Computed properties of Mn6Sn2CN (C2/m)

Mn6Sn2CN was built from Ti3SnN (Cmcm; itself a constructed crystal) by replacing Ti by Mn, then replacing 50% of the N by C in an ordered pattern.

We optimised the atoms and lattice with plane-wave PBEsol, keeping the symmetry. For comparison we relaxed it with the hybrid HSE06 and the machine-learned potential SevenNet-l3i5.

Computing times, on virtual CPUs of a shared AMD EPYC server
Method | k-points | One run
PBEsol | 12×12×5 | 1.8 min on 2 CPUs
r2SCAN | 12×12×5 | 1.7 min on 2 CPUs
HSE06 | 11×11×5 | 1.8 min on 16 CPUs
SevenNet-l3i5 | n/a | under 1 s on 1 CPU
PBEsol+DMFT (w2dynamics) | 12×12×4 | not given
One run is the wall time to compute the 10-atom cell from scratch, at fixed geometry with those k-points, plus any analysis of its bands, orbitals and charges, which differs between methods. DMFT's k-points and times are for primitive cells, which can have fewer atoms, and one run covers its bands and all the iterations of its loop.

The formation energy's elemental references include diamond-cubic C and antiferromagnetic fcc Mn. HSE06 tends to make a metal's bands too wide and its moments too large, so a GGA is often nearer to measurement. Bulk Mn6Sn2CN was computed with parallel spins. At its relaxed geometry under PBEsol, the lower of two antiparallel starts ends about 65 meV per magnetic atom higher, and no other order was tried.

data_Mn6Sn2CN
_symmetry_space_group_name_H-M 'C2/m'
_symmetry_Int_Tables_number 12
_cell_length_a 10.417
_cell_length_b 2.957
_cell_length_c 7.896
_cell_angle_alpha 90
_cell_angle_beta 90.15
_cell_angle_gamma 90
loop_
_atom_site_label
_atom_site_fract_x
_atom_site_fract_y
_atom_site_fract_z
C1 0 0 0
N1 0 0 0.5
Mn1 0.0288 0 0.7477
Mn2 0.6183 0 0.0237
Mn3 0.3844 0 0.5247
Sn1 0.2465 0 0.2508

Method | Formation energy (eV/atom) | Spin moment per atom (μB) | Volume per atom (Å³) | Bulk modulus (GPa)
PBEsol | −0.082 | 1.26 | 12.16 | 160
HSE06 | n/a | 2.46 | n/a | n/a
SevenNet-l3i5 | −0.109 | n/a | 12.32 | 177

It has no band gap in PBEsol, and the states at the Fermi level are mainly Mn d. It has none in HSE06 either. Dynamical mean-field theory (PBEsol+DMFT in w2dynamics; U = 6.8 eV and J = 0.76 eV on Mn d; a static U of 6 eV on N p) describes the paramagnet at 600 K. Such results depend on U and J, and some true Mott insulators stay metals. The paramagnet is a bad metal, in which d electrons of Mn scatter too strongly to form quasiparticles, so it has no mass enhancement. It has unscreened d moments of up to 2.8 μB.

At 0 K, PBEsol finds no imaginary vibration at the zone centre.